Relaxed structures from a DFT study of interstitial H near the interface of SiO2 on the polar faces of 4H-SiC

They can include metastable forms and reference structures, such as a clean host or a free molecule. Learned potentials proposed many of the starting structures, and made any amorphous part.

A periodic cell (C91H9O63Si120, charge +1), relaxed in r2SCAN:
283
Lattice="11.0972 0 0 -0.4268 11.089 0 -0.8096 0.6209 25.9901" pbc="T T T"
C 4.056 4.633 0.499
C 4.929 1.631 0.643
C 3.167 7.623 0.624
C 7.956 1.039 0.735
C 0.967 5.299 0.725
C 6.154 6.86 0.698
C 8.271 9.025 0.7
C 10.845 0.11 0.76
C 1.881 2.38 0.756
C 10.008 3.049 0.783
C 7.029 3.887 0.777
C 9.179 6.064 0.812
C 0.178 8.287 0.801
C 5.3 9.812 0.781
C 2.313 10.558 0.754
Si 3.622 2.896 1.225
Si 2.75 5.851 1.164
Si 6.591 2.172 1.344
Si 5.734 5.127 1.288
Si 7.849 7.318 1.347
Si 4.874 8.081 1.327
Si 1.891 8.816 1.335
Si 7.029 10.319 1.266
Si 1.454 0.659 1.371
Si 0.6 3.577 1.378
Si 8.733 4.315 1.387
Si -0.23 6.582 1.431
Si 9.977 9.497 1.372
Si 4.03 11.04 1.355
Si 9.628 1.363 1.49
C 2.746 5.84 3.127
C 6.591 2.15 3.237
C 3.615 2.897 3.161
C 5.725 5.109 3.195
C 7.872 7.315 3.235
C 4.876 8.068 3.216
C 1.9 8.802 3.228
C 7.03 10.309 3.194
C 4.032 11.033 3.238
C 1.462 0.667 3.256
C 9.596 1.387 3.33
C 0.612 3.607 3.261
C 8.731 4.354 3.265
C -0.228 6.569 3.289
C 9.993 9.519 3.259
Si 3.179 1.175 3.845
Si 5.306 3.385 3.837
Si 2.333 4.122 3.816
Si 4.446 6.336 3.819
Si 1.49 7.069 3.846
Si 6.59 8.567 3.834
Si 6.167 0.429 3.857
Si 0.204 1.894 3.915
Si 8.294 2.632 3.89
Si 10.439 4.842 3.891
Si 7.434 5.591 3.854
Si 9.577 7.802 3.885
Si 3.603 9.303 3.854
Si 0.614 10.024 3.87
Si 8.722 10.752 3.896
C 5.309 3.379 5.746
C 2.331 4.122 5.736
C 4.453 6.336 5.733
C 1.483 7.07 5.75
C 6.591 8.561 5.743
C 6.168 0.42 5.76
C 3.178 1.168 5.752
C 0.194 1.897 5.797
C 8.293 2.634 5.78
C 10.435 4.848 5.779
C 7.44 5.593 5.756
C 9.579 7.807 5.776
C 3.605 9.299 5.752
C 0.616 10.027 5.769
C 8.721 10.761 5.786
Si 1.475 0.665 6.391
Si 9.576 1.403 6.396
Si 6.583 2.143 6.385
Si 3.605 2.889 6.37
Si 0.626 3.625 6.388
Si 8.723 4.361 6.384
Si 5.73 5.104 6.367
Si 2.756 5.842 6.371
Si -0.228 6.576 6.379
Si 7.866 7.322 6.372
Si 4.882 8.063 6.362
Si 1.903 8.796 6.376
Si 10.005 9.534 6.392
Si 7.012 10.277 6.391
Si 4.032 11.022 6.376
C 1.471 0.667 8.284
C 9.574 1.409 8.288
C 6.582 2.139 8.286
C 3.604 2.882 8.268
C 0.623 3.625 8.284
C 8.727 4.359 8.277
C 5.733 5.102 8.269
C 2.754 5.843 8.27
C -0.231 6.58 8.273
C 7.867 7.322 8.266
C 4.883 8.063 8.262
C 1.904 8.797 8.269
C 10.004 9.542 8.282
C 7.012 10.279 8.289
C 4.03 11.018 8.275
Si 7.871 0.914 8.917
Si 4.871 1.649 8.916
Si 1.904 2.395 8.906
Si 10.013 3.129 8.908
Si 7.017 3.865 8.888
Si 4.022 4.603 8.894
Si 1.052 5.348 8.904
Si 9.151 6.09 8.88
Si 6.158 6.834 8.887
Si 3.184 7.567 8.902
Si 0.195 8.311 8.887
Si 8.294 9.045 8.902
Si 5.304 9.784 8.911
Si 2.326 10.523 8.9
Si -0.669 11.271 8.906
C 7.874 0.915 10.831
C 4.863 1.644 10.836
C 1.904 2.398 10.804
C 10.016 3.13 10.829
C 7.02 3.858 10.789
C 4.017 4.6 10.794
C 1.055 5.347 10.81
C 9.149 6.085 10.777
C 6.156 6.833 10.787
C 3.189 7.572 10.814
C 0.193 8.315 10.771
C 8.293 9.042 10.805
C 5.305 9.785 10.821
C 2.321 10.527 10.792
C -0.676 11.28 10.807
Si 1.469 0.674 11.402
Si 6.574 2.135 11.419
Si 0.639 3.619 11.444
Si 8.725 4.364 11.375
Si 5.726 5.097 11.353
Si 2.764 5.848 11.437
Si -0.232 6.591 11.371
Si 7.865 7.309 11.394
Si 1.897 8.809 11.407
Si 10.012 9.544 11.396
Si 7.013 10.273 11.44
Si 9.578 1.414 11.465
Si 3.593 2.891 11.469
Si 4.892 8.067 11.459
Si 4.012 10.995 11.463
C 5.731 5.076 13.205
C -0.219 6.608 13.233
C 1.466 0.679 13.261
C 6.555 2.131 13.317
C 8.853 4.386 13.287
C 2.786 5.867 13.347
C 7.879 7.29 13.306
C 1.89 8.823 13.285
C 10.014 9.548 13.269
C 7.016 10.279 13.333
C 3.595 2.9 13.423
C 0.667 3.609 13.356
C 4.913 8.064 13.407
C 4.006 10.975 13.388
C 9.58 1.429 13.472
Si 7.409 5.551 13.768
Si 8.225 2.665 13.873
Si 5.32 3.396 13.942
Si -0.537 4.91 13.887
Si 4.523 6.315 13.916
Si 1.458 7.115 13.882
Si 9.609 7.809 13.853
Si 0.618 10.051 13.891
Si 8.73 10.743 13.95
Si 6.137 0.398 13.955
Si 3.158 1.142 13.955
Si 0.245 1.886 14.004
Si 2.318 4.181 14.028
Si 6.64 8.55 13.987
Si 3.553 9.226 14.036
C 8.105 4.227 14.857
H 1.256 7.147 15.326
H -0.516 4.993 15.361
O 4.826 6.154 15.531
O 9.531 7.913 15.482
O 0.666 10.226 15.534
O 6.058 0.442 15.566
O 2.964 1.028 15.586
O 5.41 3.592 15.571
O 2.085 4.446 15.643
H 8.809 4.467 15.646
O 6.986 8.559 15.611
O 3.324 8.942 15.649
O 8.742 10.494 15.575
O 0.45 1.683 15.659
Si 1.543 0.552 16.234
Si 8.491 8.986 16.151
Si 5.184 4.897 16.512
Si 6.227 0.729 17.141
H 10.433 1.749 17.137
Si 2.411 5.125 17.095
O 2.434 6.743 17.061
Si 3.075 8.238 17.114
O 7.458 1.765 17.289
O 3.899 4.606 17.44
O 6.314 5.238 17.607
O 4.889 1.425 17.742
O 8.775 8.947 17.709
O 4.541 8.162 17.777
O 6.093 10.377 17.833
O 1.236 11.502 17.829
O 10.009 1.476 17.96
O 2.083 9.098 18.057
O 1.497 4.558 18.3
Si 8.609 2.142 18.369
O 8.762 3.767 18.431
Si 5.587 9.047 18.625
O 8.975 6.47 18.661
Si 8.404 7.965 18.94
Si 1.479 10.316 18.945
O 6.789 8.041 19.022
Si 4.569 2.198 19.14
Si 5.919 5.011 19.215
O 3.012 2.604 19.259
O 5.521 3.457 19.375
Si 8.741 5.052 19.429
Si 1.891 3.694 19.64
O 0.061 10.01 19.642
H 4.879 5.918 19.684
O 8.139 1.479 19.768
O 4.867 9.55 19.963
O 7.269 5.195 20.088
O 0.55 2.966 20.183
O 2.514 10.651 20.164
O 4.971 1.152 20.293
O 9.057 8.56 20.275
O 9.834 4.837 20.589
Si 4.067 10.75 20.67
Si 10.087 9.684 20.812
O 2.432 4.663 20.851
Si 8.659 1.166 21.267
Si -0.498 3.581 21.275
O 9.229 10.974 21.277
O 9.535 2.461 21.715
O 1.049 6.703 21.745
O -0.232 9.031 22.075
O 7.346 0.933 22.203
Si 1.653 5.252 22.158
O 4.53 10.648 22.218
O 0.417 4.213 22.474
Si 0.193 7.639 22.754
Si 5.622 11.518 23.064
O 9.966 6.794 23.199
O 2.537 5.507 23.491
O 5.209 1.561 23.821
O 1.142 7.914 24.044
O 8.829 4.462 24.099
O 4.114 3.699 24.223
O 9.757 2.032 24.314
O 5.08 5.989 24.309
O 3.935 8.182 24.268
O 6.677 8.245 24.278
O 2.385 10.117 24.332
O 8.709 10.372 24.331
O 6.162 10.655 24.307
O -0.005 11.239 24.33
O 2.615 1.587 24.367
Si 9.588 5.878 24.469
Si 3.678 5.176 24.598
Si 4.072 2.202 24.745
Si 5.32 7.512 24.817
Si 2.439 8.561 24.762
Si 7.315 9.669 24.834
Si 1.495 11.32 24.899
Si 9.628 11.626 24.883
Si 8.791 3.122 25.042
O 7.437 2.141 25.326
O -0.096 5.663 25.285
O 8.548 6.766 25.354
H 0.989 3.014 25.651
H 6.251 4.495 25.672
H -0.654 8.86 25.696
H 4.461 10.444 25.678

A periodic cell (C91H9O63Si120, charge +1), relaxed in r2SCAN:
283
Lattice="11.0972 0 0 -0.4268 11.089 0 -0.8096 0.6209 25.9901" pbc="T T T"
C 4.051 4.623 0.506
C 4.921 1.623 0.65
C 3.161 7.612 0.628
C 7.95 1.028 0.738
C 0.962 5.289 0.728
C 6.148 6.851 0.701
C 8.266 9.014 0.704
C 10.84 0.099 0.764
C 1.875 2.37 0.76
C 10.003 3.039 0.786
C 7.023 3.877 0.779
C 9.174 6.054 0.816
C 0.173 8.276 0.804
C 5.293 9.803 0.785
C 2.307 10.548 0.758
Si 3.615 2.887 1.232
Si 2.744 5.841 1.168
Si 6.585 2.163 1.346
Si 5.728 5.118 1.292
Si 4.867 8.072 1.331
Si 1.886 8.806 1.339
Si 7.024 10.309 1.269
Si 1.448 0.649 1.376
Si 0.595 3.567 1.381
Si 8.728 4.304 1.39
Si -0.235 6.572 1.434
Si 7.844 7.308 1.35
Si 9.973 9.487 1.375
Si 4.023 11.03 1.359
Si 9.623 1.352 1.494
C 2.741 5.83 3.13
C 6.585 2.14 3.238
C 3.609 2.887 3.166
C 5.719 5.099 3.198
C 7.866 7.306 3.237
C 4.869 8.059 3.22
C 1.895 8.792 3.232
C 7.025 10.3 3.195
C 4.025 11.024 3.242
C 1.458 0.657 3.26
C 9.592 1.377 3.333
C 0.608 3.597 3.265
C 8.726 4.344 3.267
C -0.232 6.559 3.291
C 9.99 9.509 3.261
Si 5.3 3.375 3.84
Si 2.329 4.113 3.821
Si 4.439 6.328 3.821
Si 1.486 7.06 3.849
Si 6.583 8.559 3.834
Si 6.161 0.418 3.858
Si 3.175 1.166 3.851
Si 0.2 1.884 3.92
Si 8.289 2.621 3.891
Si 10.435 4.831 3.893
Si 7.429 5.582 3.854
Si 9.572 7.792 3.886
Si 3.597 9.295 3.86
Si 0.61 10.014 3.875
Si 8.717 10.741 3.898
C 5.304 3.369 5.747
C 2.329 4.112 5.742
C 4.445 6.329 5.734
C 6.583 8.553 5.742
C 6.161 0.409 5.758
C 3.175 1.161 5.759
C 0.191 1.886 5.801
C 8.288 2.622 5.78
C 10.432 4.838 5.779
C 7.433 5.584 5.755
C 1.481 7.061 5.752
C 9.576 7.796 5.774
C 3.597 9.293 5.76
C 0.613 10.018 5.774
C 8.717 10.748 5.787
Si 1.474 0.656 6.398
Si 9.572 1.39 6.395
Si 6.577 2.13 6.381
Si 3.603 2.879 6.381
Si 0.625 3.615 6.39
Si 8.718 4.35 6.379
Si 5.721 5.096 6.362
Si 2.75 5.832 6.377
Si -0.229 6.567 6.375
Si 7.859 7.315 6.364
Si 4.874 8.057 6.363
Si 1.897 8.787 6.385
Si 10.004 9.521 6.394
Si 7.006 10.269 6.39
Si 4.028 11.017 6.386
C 1.474 0.658 8.292
C 9.572 1.392 8.282
C 6.575 2.125 8.277
C 3.605 2.872 8.286
C 0.626 3.615 8.285
C 8.721 4.35 8.269
C 5.72 5.097 8.26
C 2.746 5.832 8.28
C -0.228 6.569 8.264
C 7.859 7.321 8.254
C 4.875 8.058 8.263
C 1.896 8.786 8.283
C 10.007 9.527 8.284
C 7.006 10.275 8.287
C 4.028 11.014 8.29
Si 7.866 0.911 8.919
Si 4.878 1.644 8.943
Si 1.903 2.386 8.922
Si 10.015 3.112 8.89
Si 6.997 3.85 8.861
Si 4.014 4.595 8.902
Si 1.042 5.337 8.915
Si 9.153 6.093 8.852
Si 6.15 6.828 8.872
Si 3.177 7.557 8.911
Si 0.189 8.288 8.906
Si 8.292 9.047 8.888
Si 5.3 9.778 8.916
Si 2.326 10.512 8.914
Si -0.666 11.257 8.907
C 6.989 3.848 10.74
C 9.146 6.098 10.729
C 7.874 0.917 10.832
C 1.906 2.39 10.829
C 10.015 3.111 10.792
C 4.003 4.595 10.813
C 1.039 5.331 10.829
C 6.148 6.831 10.773
C 3.182 7.557 10.821
C 0.184 8.276 10.807
C 8.293 9.061 10.788
C 5.303 9.779 10.825
C 2.326 10.51 10.806
C -0.665 11.262 10.8
C 4.883 1.645 10.887
Si 8.707 4.361 11.25
Si 5.717 5.089 11.325
Si 7.867 7.334 11.326
Si 1.475 0.657 11.411
Si -0.259 6.543 11.428
Si 1.891 8.788 11.425
Si 10.015 9.533 11.401
Si 7.007 10.281 11.44
Si 9.587 1.396 11.458
Si 6.61 2.148 11.479
Si 3.595 2.885 11.507
Si 0.617 3.604 11.46
Si 2.744 5.84 11.456
Si 4.881 8.063 11.457
Si 4.016 10.988 11.486
C 8.671 4.389 13.079
C 5.723 5.095 13.223
C 7.867 7.34 13.25
C 1.491 0.65 13.268
C 1.873 8.781 13.3
C 10.015 9.527 13.275
C 7.012 10.287 13.33
C 9.611 1.401 13.4
C 6.651 2.165 13.432
C 0.599 3.582 13.376
C 2.757 5.852 13.366
C -0.29 6.494 13.351
C 4.896 8.06 13.402
C 4.019 10.971 13.409
C 3.6 2.912 13.485
Si 7.433 5.609 13.456
Si 10.297 4.717 13.941
Si 4.494 6.323 13.926
Si 1.414 7.07 13.924
Si 9.595 7.793 13.863
Si 0.62 10.025 13.897
Si 8.732 10.746 13.933
Si 6.16 0.418 13.988
Si 3.169 1.131 13.977
Si 0.247 1.833 13.989
Si 8.435 2.765 13.985
Si 5.368 3.401 13.976
Si 2.252 4.178 14.049
Si 6.615 8.567 13.967
Si 3.54 9.216 14.048
C 9.372 3.803 15.396
H 1.264 7.156 15.37
O 4.785 6.166 15.539
O 9.479 7.903 15.487
O 0.676 10.182 15.542
O 6.047 0.401 15.599
O 2.963 1.005 15.605
O 0.432 1.615 15.65
O 5.619 3.681 15.583
O 6.957 8.56 15.59
O 8.729 10.496 15.566
O 1.948 4.476 15.655
O 3.325 8.924 15.662
H 8.636 4.485 15.845
Si 8.454 8.993 16.147
Si 1.54 0.515 16.236
H 9.937 3.353 16.205
Si 5.187 4.931 16.528
H 10.345 1.576 17.126
Si 2.385 5.109 17.099
O 2.452 6.724 17.097
Si 3.077 8.227 17.13
Si 6.214 0.717 17.166
O 7.444 1.752 17.315
O 3.869 4.519 17.356
O 4.875 1.429 17.748
O 6.255 5.316 17.665
O 8.728 8.934 17.708
O 4.541 8.157 17.794
O 1.221 11.482 17.834
O 6.08 10.374 17.877
O 9.988 1.46 18.014
O 2.084 9.086 18.075
O 1.499 4.559 18.329
Si 8.58 2.123 18.41
O 8.708 3.746 18.518
O 8.939 6.455 18.691
Si 5.571 9.042 18.659
Si 8.381 7.959 18.953
Si 1.472 10.306 18.957
Si 4.551 2.198 19.148
O 6.769 8.038 19.066
O 2.991 2.591 19.279
Si 5.877 5.031 19.265
O 5.491 3.47 19.377
Si 8.698 5.051 19.485
Si 1.877 3.686 19.664
H 4.812 5.907 19.742
O 0.053 9.999 19.651
O 8.106 1.446 19.8
O 4.837 9.537 19.992
O 7.224 5.214 20.14
O 0.523 2.977 20.198
O 2.498 10.658 20.177
O 4.966 1.15 20.296
O 9.049 8.56 20.277
O 9.799 4.847 20.639
Si 4.05 10.754 20.686
Si 10.081 9.677 20.822
O 2.426 4.643 20.879
Si 8.648 1.151 21.292
Si -0.521 3.582 21.299
O 9.229 10.968 21.299
O 9.516 2.455 21.727
O 1.04 6.69 21.753
O -0.239 9.02 22.081
O 7.34 0.918 22.234
Si 1.642 5.241 22.178
O 4.51 10.657 22.234
O 0.404 4.205 22.497
Si 0.186 7.629 22.761
Si 5.611 11.51 23.085
O 9.957 6.786 23.205
O 2.523 5.506 23.51
O 5.208 1.558 23.844
O 8.823 4.451 24.102
O 1.134 7.906 24.051
O 4.096 3.69 24.226
O 9.757 2.023 24.319
O 5.073 5.977 24.315
O 3.929 8.171 24.271
O 6.672 8.232 24.281
O 2.38 10.106 24.336
O 8.696 10.366 24.334
O 6.144 10.636 24.322
O -0.012 11.223 24.334
O 2.607 1.575 24.37
Si 9.582 5.867 24.474
Si 3.67 5.167 24.608
Si 4.06 2.195 24.755
Si 5.314 7.501 24.821
Si 2.434 8.55 24.766
Si 7.307 9.656 24.839
Si 1.488 11.307 24.903
Si 9.622 11.615 24.887
Si 8.789 3.112 25.046
O 7.437 2.128 25.329
O -0.102 5.652 25.289
O 8.541 6.754 25.358
H 0.984 3.004 25.655
H 6.246 4.487 25.674
H -0.658 8.85 25.698
H 4.452 10.434 25.683

A periodic cell (C91H9O63Si120, charge +1), relaxed in r2SCAN:
283
Lattice="11.0972 0 0 -0.4268 11.089 0 -0.8096 0.6209 25.9901" pbc="T T T"
C 4.065 4.643 0.506
C 4.935 1.643 0.647
C 3.175 7.632 0.626
C 7.964 1.048 0.737
C 0.976 5.309 0.728
C 6.162 6.87 0.7
C 8.279 9.034 0.703
C 10.853 0.119 0.764
C 1.889 2.391 0.759
C 10.016 3.059 0.786
C 7.037 3.898 0.779
C 9.188 6.074 0.815
C 0.186 8.296 0.803
C 5.307 9.823 0.784
C 2.321 10.567 0.757
Si 3.629 2.907 1.231
Si 2.758 5.861 1.167
Si 6.599 2.183 1.345
Si 5.742 5.138 1.292
Si 7.858 7.328 1.349
Si 4.881 8.091 1.329
Si 1.899 8.825 1.337
Si 7.037 10.329 1.267
Si 1.462 0.669 1.374
Si 0.608 3.587 1.381
Si 8.741 4.325 1.389
Si -0.221 6.592 1.433
Si 9.986 9.507 1.374
Si 4.037 11.05 1.357
Si 9.636 1.373 1.492
C 2.755 5.851 3.13
C 6.598 2.161 3.237
C 3.623 2.908 3.165
C 5.734 5.119 3.198
C 7.88 7.325 3.236
C 4.884 8.078 3.218
C 1.909 8.812 3.23
C 7.038 10.32 3.194
C 4.04 11.045 3.24
C 1.472 0.678 3.258
C 9.605 1.399 3.331
C 0.621 3.618 3.264
C 8.739 4.365 3.267
C -0.218 6.578 3.291
C 10.003 9.529 3.26
Si 3.189 1.188 3.848
Si 5.314 3.396 3.841
Si 2.341 4.133 3.82
Si 4.454 6.347 3.823
Si 1.5 7.079 3.849
Si 6.598 8.577 3.834
Si 6.175 0.44 3.857
Si 0.213 1.905 3.917
Si 8.302 2.642 3.891
Si 10.448 4.852 3.893
Si 7.442 5.602 3.856
Si 9.586 7.811 3.885
Si 3.612 9.314 3.856
Si 0.624 10.035 3.871
Si 8.731 10.763 3.895
C 5.316 3.391 5.75
C 2.34 4.133 5.742
C 4.462 6.347 5.736
C 6.6 8.571 5.741
C 6.176 0.433 5.757
C 3.189 1.183 5.755
C 0.204 1.908 5.798
C 8.3 2.644 5.78
C 10.443 4.857 5.781
C 7.448 5.603 5.757
C 1.494 7.08 5.754
C 9.59 7.815 5.773
C 3.615 9.312 5.753
C 0.629 10.04 5.768
C 8.73 10.772 5.782
Si 1.489 0.679 6.391
Si 9.585 1.414 6.393
Si 6.59 2.155 6.386
Si 3.614 2.903 6.38
Si 0.635 3.635 6.391
Si 8.731 4.37 6.384
Si 5.739 5.115 6.37
Si 2.767 5.852 6.378
Si -0.218 6.585 6.378
Si 7.875 7.332 6.37
Si 4.891 8.075 6.362
Si 1.915 8.808 6.376
Si 10.017 9.544 6.382
Si 7.02 10.29 6.384
Si 4.042 11.036 6.377
C 1.489 0.684 8.284
C 9.584 1.419 8.282
C 6.587 2.153 8.287
C 3.613 2.899 8.285
C 0.632 3.636 8.288
C 8.734 4.369 8.275
C 5.743 5.114 8.272
C 2.766 5.85 8.282
C -0.219 6.587 8.272
C 7.877 7.334 8.262
C 4.891 8.075 8.262
C 1.915 8.809 8.269
C 10.02 9.551 8.264
C 7.018 10.292 8.276
C 4.04 11.032 8.277
Si 7.877 0.926 8.907
Si 4.879 1.662 8.927
Si 1.912 2.413 8.922
Si 10.021 3.14 8.905
Si 7.024 3.877 8.892
Si 4.04 4.618 8.916
Si 1.063 5.355 8.91
Si 9.161 6.098 8.874
Si 6.165 6.845 8.885
Si 3.193 7.577 8.906
Si 0.206 8.319 8.878
Si 8.307 9.066 8.879
Si 5.312 9.796 8.908
Si 2.338 10.535 8.901
Si -0.651 11.278 8.887
C 7.88 0.928 10.812
C 4.868 1.658 10.85
C 1.91 2.424 10.838
C 10.02 3.138 10.822
C 7.028 3.871 10.793
C 4.046 4.62 10.833
C 1.065 5.353 10.821
C 9.158 6.097 10.77
C 6.166 6.849 10.782
C 3.196 7.579 10.818
C 0.206 8.32 10.762
C 8.309 9.076 10.766
C 5.31 9.796 10.818
C 2.332 10.536 10.794
C -0.648 11.282 10.77
Si 7.878 7.354 11.346
Si 1.48 0.684 11.401
Si 9.602 1.397 11.425
Si 6.585 2.145 11.429
Si 8.732 4.374 11.372
Si 5.767 5.12 11.393
Si -0.224 6.6 11.359
Si 1.904 8.816 11.407
Si 10.028 9.557 11.369
Si 7.02 10.29 11.421
Si 3.608 2.911 11.501
Si 0.621 3.637 11.466
Si 2.774 5.859 11.454
Si 4.898 8.077 11.458
Si 4.019 11.005 11.471
C -0.238 6.6 13.228
C 7.9 7.367 13.208
C 10.038 9.549 13.239
C 1.483 0.692 13.259
C 9.623 1.357 13.339
C 6.56 2.116 13.32
C 8.709 4.243 13.29
C 5.801 5.115 13.283
C 1.887 8.816 13.285
C 7.016 10.291 13.312
C 0.594 3.635 13.438
C 2.785 5.872 13.367
C 4.914 8.07 13.406
C 4.001 10.975 13.401
C 3.606 2.933 13.476
Si 10.403 4.933 13.838
Si 7.516 5.672 13.768
Si 9.611 7.836 13.826
Si 8.282 2.505 13.899
Si 4.532 6.329 13.942
Si 1.448 7.109 13.892
Si 6.647 8.57 13.95
Si 0.626 10.057 13.882
Si 8.747 10.728 13.9
Si 6.134 0.4 13.958
Si 3.163 1.155 13.97
Si 0.221 1.859 13.989
Si 5.375 3.412 13.966
Si 3.55 9.226 14.04
Si 2.284 4.202 14.067
C 8.859 5.025 14.857
H 1.239 7.151 15.335
H 8.307 2.48 15.367
O 9.547 7.956 15.452
O 0.67 10.217 15.527
O 8.742 10.513 15.536
O 6.065 0.451 15.573
O 2.94 1.045 15.597
O 0.402 1.651 15.646
O 5.605 3.652 15.585
H 8.649 4.316 15.649
O 4.793 6.17 15.561
O 6.997 8.557 15.574
O 1.986 4.486 15.67
O 3.323 8.934 15.653
Si 8.493 9.007 16.124
Si 1.519 0.549 16.232
Si 5.204 4.92 16.528
H 10.348 1.708 17.092
Si 2.407 5.126 17.116
O 2.443 6.741 17.09
Si 3.075 8.242 17.124
Si 6.191 0.728 17.154
O 7.386 1.779 17.382
O 3.889 4.54 17.38
O 4.835 1.415 17.732
O 6.285 5.301 17.652
O 8.759 8.95 17.686
O 4.536 8.158 17.792
O 6.063 10.375 17.84
O 1.215 11.508 17.827
O 9.965 1.474 17.948
O 2.083 9.11 18.059
O 1.517 4.572 18.341
Si 8.584 2.149 18.402
O 8.744 3.776 18.456
Si 5.577 9.046 18.641
O 8.963 6.478 18.68
Si 8.401 7.981 18.933
Si 1.48 10.33 18.947
O 6.787 8.051 19.032
Si 4.559 2.196 19.136
O 3.005 2.598 19.293
Si 5.904 5.02 19.251
O 5.511 3.461 19.358
Si 8.726 5.063 19.452
Si 1.894 3.696 19.674
H 4.847 5.902 19.736
O 0.067 10.026 19.651
O 8.153 1.491 19.812
O 4.861 9.541 19.985
O 7.255 5.201 20.118
O 0.544 2.98 20.207
O 2.52 10.672 20.16
O 4.997 1.151 20.278
O 9.055 8.591 20.261
O 9.823 4.848 20.609
Si 4.073 10.76 20.673
Si 10.091 9.699 20.818
O 2.442 4.658 20.885
Si 8.673 1.177 21.304
Si -0.502 3.597 21.3
O 9.246 10.988 21.307
O 9.541 2.476 21.752
O 1.058 6.712 21.751
O -0.231 9.034 22.074
O 7.356 0.94 22.233
Si 1.657 5.263 22.18
O 4.529 10.67 22.224
O 0.415 4.233 22.496
Si 0.199 7.647 22.758
Si 5.624 11.527 23.079
O 9.972 6.802 23.202
O 2.537 5.527 23.512
O 5.216 1.574 23.835
O 1.146 7.929 24.048
O 8.836 4.471 24.102
O 4.111 3.71 24.225
O 9.772 2.043 24.325
O 5.088 5.997 24.314
O 3.942 8.19 24.269
O 6.686 8.252 24.28
O 2.395 10.127 24.335
O 8.709 10.387 24.334
O 6.157 10.656 24.318
O 0.001 11.242 24.334
O 2.618 1.596 24.37
Si 9.596 5.887 24.473
Si 3.685 5.187 24.608
Si 4.074 2.214 24.752
Si 5.328 7.521 24.82
Si 2.447 8.57 24.764
Si 7.32 9.677 24.838
Si 1.502 11.328 24.902
Si 9.636 11.634 24.889
Si 8.801 3.132 25.047
O 7.448 2.15 25.328
O -0.087 5.673 25.288
O 8.557 6.775 25.357
H 0.998 3.025 25.654
H 6.26 4.508 25.674
H -0.645 8.869 25.697
H 4.466 10.454 25.681
